Relaxed surfaces of MoNiP (P-62m)

Miller indices refer to the conventional cell with roughly a = 5.8 Å, c = 3.7 Å. A slab's termination, or an adsorbate's site, needn't be the most stable one. Unless it was free, the lattice is the bulk crystal's, which may come from another functional.

A (11-21) slab (12 Mo, 12 Ni and 12 P atoms), relaxed in RPBE with the first 18 atoms held:
36
Lattice="6.9907 0 0 -0.4421 6.9767 0 0 0 22.7009" pbc="T T F"
Ni 1.412 1.504 9.618
P 3.053 3.253 9.61
Mo 6.113 6.512 10.012
Ni 5.318 3.791 10.186
Ni 3.447 5.547 10.186
Mo 4.077 1.265 10.569
Mo 1.005 4.149 10.569
P 6.549 2.012 10.77
P 1.593 6.663 10.77
Ni 3.447 3.673 11.938
P 5.089 5.421 11.931
Mo 1.6 1.704 12.333
Ni 5.925 0.739 12.507
Ni 0.363 5.96 12.507
Mo 6.113 3.434 12.89
Mo 3.041 6.318 12.89
P 4.071 1.855 13.091
P 1.593 4.18 13.091
P 1.035 1.103 7.355
Ni 6.027 6.421 7.426
Ni 3.279 1.688 7.841
Ni 1.477 3.379 7.841
Mo 4.064 4.33 7.856
P 6.586 4.455 8.236
P 4.03 6.854 8.236
Mo 5.93 1.978 8.353
Mo 1.599 6.043 8.353
P 0.592 0.63 14.353
Ni 5.494 5.854 14.398
Mo 3.625 3.862 14.576
Ni 2.797 1.187 14.826
Ni 1.007 2.867 14.826
Mo 5.444 1.672 15.003
Mo 1.324 5.538 15.003
P 6.147 3.956 15.468
P 3.559 6.385 15.468

A (11-21) slab (12 Mo, 12 Ni and 12 P atoms), relaxed in RPBE with the first 20 atoms held:
36
Lattice="6.9907 0 0 -0.4421 6.9767 0 0 0 22.7009" pbc="T T F"
P 1.035 1.103 6.105
Ni 6.027 6.421 6.176
Ni 3.279 1.688 6.591
Ni 1.477 3.379 6.591
Mo 4.064 4.33 6.606
P 6.586 4.455 6.986
P 4.03 6.854 6.986
Mo 5.93 1.978 7.103
Mo 1.599 6.043 7.103
Ni 1.412 1.504 8.368
P 3.053 3.253 8.36
Mo 6.113 6.512 8.762
Ni 5.318 3.791 8.936
Ni 3.447 5.547 8.936
Mo 4.077 1.265 9.319
Mo 1.005 4.149 9.319
P 6.549 2.012 9.52
P 1.593 6.663 9.52
Ni 3.447 3.673 10.688
P 5.089 5.421 10.681
Mo 1.581 1.684 11.085
Ni 5.935 0.739 11.245
Ni 0.363 5.969 11.245
Mo 6.112 3.453 11.661
Mo 3.06 6.319 11.661
P 3.995 1.8 11.792
P 1.544 4.101 11.792
P 0.57 0.608 13.11
Ni 5.488 5.847 13.156
Mo 3.603 3.838 13.322
Ni 2.769 1.16 13.592
Ni 0.983 2.837 13.592
Mo 5.399 1.683 13.711
Mo 1.338 5.495 13.711
P 6.131 3.947 14.232
P 3.551 6.369 14.232

A (11-21) slab (12 Mo, 12 Ni and 12 P atoms), relaxed in RPBE with the first 20 atoms held:
36
Lattice="6.9907 0 0 -0.4421 6.9767 0 0 0 22.7009" pbc="T T F"
P 6.147 3.956 5.983
P 3.559 6.385 5.983
Mo 5.444 1.672 6.448
Mo 1.324 5.538 6.448
Ni 2.797 1.187 6.625
Ni 1.007 2.867 6.625
Mo 3.625 3.862 6.875
P 0.592 0.63 7.098
Ni 5.494 5.854 7.053
P 4.071 1.855 8.36
P 1.593 4.18 8.36
Mo 6.113 3.434 8.561
Mo 3.041 6.318 8.561
Ni 5.925 0.739 8.944
Ni 0.363 5.96 8.944
Mo 1.6 1.704 9.118
Ni 3.447 3.673 9.512
P 5.089 5.421 9.52
P 6.549 2.012 10.681
P 1.593 6.663 10.681
Mo 4.084 1.247 10.904
Mo 0.986 4.155 10.904
Ni 5.351 3.83 11.265
Ni 3.484 5.582 11.265
Mo 6.092 6.49 11.41
Ni 1.4 1.491 11.797
P 3.03 3.228 11.815
Mo 5.916 1.972 13.089
Mo 1.594 6.029 13.089
P 6.576 4.445 13.224
P 4.02 6.844 13.224
Ni 3.264 1.676 13.6
Ni 1.466 3.364 13.6
Mo 4.046 4.31 13.575
Ni 6.02 6.414 14.012
P 1.025 1.092 14.076

A (11-21) slab with N added as an adsorbate (12 Mo, 1 N, 12 Ni and 12 P atoms), relaxed in RPBE with the first 20 atoms held:
37
Lattice="6.9907 0 0 -0.4421 6.9767 0 0 0 22.7009" pbc="T T F"
P 6.147 3.956 5.983
P 3.559 6.385 5.983
Mo 5.444 1.672 6.448
Mo 1.324 5.538 6.448
Ni 2.797 1.187 6.625
Ni 1.007 2.867 6.625
Mo 3.625 3.862 6.875
P 0.592 0.63 7.098
Ni 5.494 5.854 7.053
P 4.071 1.855 8.36
P 1.593 4.18 8.36
Mo 6.113 3.434 8.561
Mo 3.041 6.318 8.561
Ni 5.925 0.739 8.944
Ni 0.363 5.96 8.944
Mo 1.6 1.704 9.118
Ni 3.447 3.673 9.512
P 5.089 5.421 9.52
P 6.549 2.012 10.681
P 1.593 6.663 10.681
Mo 4.072 1.246 10.875
Mo 0.997 4.168 10.913
Ni 5.338 3.815 11.262
Ni 3.454 5.58 11.295
Mo 6.109 6.47 11.403
Ni 1.41 1.468 11.82
P 3.038 3.206 11.826
Mo 5.962 1.942 13.09
P 4.07 6.894 13.127
P 6.507 4.407 13.172
Mo 1.645 5.948 13.271
Ni 3.252 1.631 13.577
Ni 1.393 3.319 13.723
Mo 3.957 4.322 13.687
Ni 6.001 6.366 14.005
P 1.015 1.045 14.119
N 2.366 4.734 14.642

A (11-21) slab with N added as an adsorbate (12 Mo, 1 N, 12 Ni and 12 P atoms), relaxed in RPBE with the first 20 atoms held:
37
Lattice="6.9907 0 0 -0.4421 6.9767 0 0 0 22.7009" pbc="T T F"
P 6.147 3.956 5.983
P 3.559 6.385 5.983
Mo 5.444 1.672 6.448
Mo 1.324 5.538 6.448
Ni 2.797 1.187 6.625
Ni 1.007 2.867 6.625
Mo 3.625 3.862 6.875
P 0.592 0.63 7.098
Ni 5.494 5.854 7.053
P 4.071 1.855 8.36
P 1.593 4.18 8.36
Mo 6.113 3.434 8.561
Mo 3.041 6.318 8.561
Ni 5.925 0.739 8.944
Ni 0.363 5.96 8.944
Mo 1.6 1.704 9.118
Ni 3.447 3.673 9.512
P 5.089 5.421 9.52
P 6.549 2.012 10.681
P 1.593 6.663 10.681
Mo 4.071 1.241 10.9
Mo 0.981 4.141 10.9
Ni 5.345 3.819 11.271
Ni 3.474 5.576 11.271
Mo 6.098 6.496 11.425
P 3.035 3.233 11.738
Ni 1.416 1.508 11.816
Mo 5.952 1.946 13.077
Mo 1.566 6.063 13.077
P 6.591 4.435 13.213
P 4.009 6.859 13.213
Ni 3.241 1.661 13.723
Ni 1.453 3.339 13.723
Mo 4.01 4.272 13.652
Ni 5.959 6.348 14.023
P 0.947 1.009 14.075
N 3.071 3.271 14.825

A (11-21) slab with O added as an adsorbate (12 Mo, 12 Ni, 1 O and 12 P atoms), relaxed in RPBE with the first 20 atoms held:
37
Lattice="6.9907 0 0 -0.4421 6.9767 0 0 0 22.7009" pbc="T T F"
P 6.147 3.956 5.983
P 3.559 6.385 5.983
Mo 5.444 1.672 6.448
Mo 1.324 5.538 6.448
Ni 2.797 1.187 6.625
Ni 1.007 2.867 6.625
Mo 3.625 3.862 6.875
P 0.592 0.63 7.098
Ni 5.494 5.854 7.053
P 4.071 1.855 8.36
P 1.593 4.18 8.36
Mo 6.113 3.434 8.561
Mo 3.041 6.318 8.561
Ni 5.925 0.739 8.944
Ni 0.363 5.96 8.944
Mo 1.6 1.704 9.118
Ni 3.447 3.673 9.512
P 5.089 5.421 9.52
P 6.549 2.012 10.681
P 1.593 6.663 10.681
Mo 4.091 1.252 10.915
Mo 0.995 4.143 10.868
Ni 5.351 3.812 11.276
Ni 3.476 5.567 11.262
Mo 6.078 6.504 11.41
Ni 1.371 1.492 11.825
P 3.015 3.235 11.826
P 6.617 4.477 13.129
Mo 1.572 6.037 13.088
Mo 5.836 1.989 13.2
P 3.995 6.72 13.192
Ni 1.432 3.338 13.57
Ni 3.227 1.558 13.698
Mo 4.124 4.146 13.68
Ni 5.98 6.367 14.021
P 0.975 1.053 14.089
O 4.573 2.58 14.746

A (11-21) slab with O added as an adsorbate (12 Mo, 12 Ni, 1 O and 12 P atoms), relaxed in RPBE with the first 20 atoms held:
37
Lattice="6.9907 0 0 -0.4421 6.9767 0 0 0 22.7009" pbc="T T F"
P 6.147 3.956 5.983
P 3.559 6.385 5.983
Mo 5.444 1.672 6.448
Mo 1.324 5.538 6.448
Ni 2.797 1.187 6.625
Ni 1.007 2.867 6.625
Mo 3.625 3.862 6.875
P 0.592 0.63 7.098
Ni 5.494 5.854 7.053
P 4.071 1.855 8.36
P 1.593 4.18 8.36
Mo 6.113 3.434 8.561
Mo 3.041 6.318 8.561
Ni 5.925 0.739 8.944
Ni 0.363 5.96 8.944
Mo 1.6 1.704 9.118
Ni 3.447 3.673 9.512
P 5.089 5.421 9.52
P 6.549 2.012 10.681
P 1.593 6.663 10.681
Mo 4.069 1.259 10.881
Mo 0.999 4.141 10.881
Ni 5.324 3.813 11.289
Ni 3.469 5.555 11.288
Mo 6.088 6.485 11.421
Ni 1.393 1.484 11.788
P 3.048 3.247 11.87
Mo 5.911 1.934 13.085
Mo 1.557 6.022 13.085
P 6.545 4.443 13.171
P 4.02 6.813 13.171
Ni 3.245 1.617 13.529
Ni 1.409 3.341 13.529
Mo 4.049 4.314 13.964
Ni 5.991 6.382 14.021
P 0.999 1.063 14.073
O 3.743 3.986 15.605
